Relaxed crystal structures

UPt2Ge2 (P4/nmm), relaxed in PBEsol:
{"group": "P4/nmm", "origin": 2, "cell": {"a": 4.277, "c": 9.882}, "sites": [["U", "2c", 0.25, 0.25, 0.2492], ["Pt", "2a", 0.75, 0.25, 0], ["Pt", "2c", 0.25, 0.25, 0.6246], ["Ge", "2b", 0.75, 0.25, 0.5], ["Ge", "2c", 0.25, 0.25, 0.8671]]}

UPt2GaGe (Cmme), relaxed in r2SCAN:
{"group": "Cmme", "cell": {"a": 5.661, "b": 6.505, "c": 10.21}, "sites": [["U", "4g", 0, 0.25, 0.252], ["Pt", "4a", 0.25, 0, 0], ["Pt", "4g", 0, 0.25, 0.6291], ["Ga", "4b", 0.25, 0, 0.5], ["Ge", "4g", 0, 0.25, 0.8692]]}

YPt2GaGe (Cmme), no spin, relaxed in r2SCAN:
{"group": "Cmme", "cell": {"a": 5.763, "b": 6.094, "c": 10.428}, "sites": [["Y", "4g", 0, 0.25, 0.2524], ["Pt", "4a", 0.25, 0, 0], ["Pt", "4g", 0, 0.25, 0.6356], ["Ga", "4b", 0.25, 0, 0.5], ["Ge", "4g", 0, 0.25, 0.8653]]}

URh2GaGe (P4/nmm), relaxed in r2SCAN:
{"group": "P4/nmm", "origin": 2, "cell": {"a": 4.123, "c": 10.45}, "sites": [["U", "2c", 0.25, 0.25, 0.2548], ["Rh", "2a", 0.75, 0.25, 0], ["Rh", "2c", 0.25, 0.25, 0.6414], ["Ga", "2b", 0.75, 0.25, 0.5], ["Ge", "2c", 0.25, 0.25, 0.8723]]}

URhPtGaGe (P4/nmm), relaxed in r2SCAN:
{"group": "P4/nmm", "origin": 2, "cell": {"a": 4.188, "c": 10.387}, "sites": [["U", "2c", 0.25, 0.25, 0.2502], ["Rh", "2a", 0.75, 0.25, 0], ["Pt", "2c", 0.25, 0.25, 0.6393], ["Ga", "2b", 0.75, 0.25, 0.5], ["Ge", "2c", 0.25, 0.25, 0.8738]]}

URhPdGaGe (P4/nmm), relaxed in r2SCAN:
{"group": "P4/nmm", "origin": 2, "cell": {"a": 4.197, "c": 10.322}, "sites": [["U", "2c", 0.25, 0.25, 0.2462], ["Rh", "2a", 0.75, 0.25, 0], ["Pd", "2c", 0.25, 0.25, 0.6363], ["Ga", "2b", 0.75, 0.25, 0.5], ["Ge", "2c", 0.25, 0.25, 0.8719]]}

URhPdGaGe (P4/nmm), relaxed in r2SCAN:
{"group": "P4/nmm", "origin": 2, "cell": {"a": 4.102, "c": 10.797}, "sites": [["U", "2c", 0.25, 0.25, 0.2561], ["Pd", "2a", 0.75, 0.25, 0], ["Rh", "2c", 0.25, 0.25, 0.6371], ["Ga", "2b", 0.75, 0.25, 0.5], ["Ge", "2c", 0.25, 0.25, 0.8631]]}
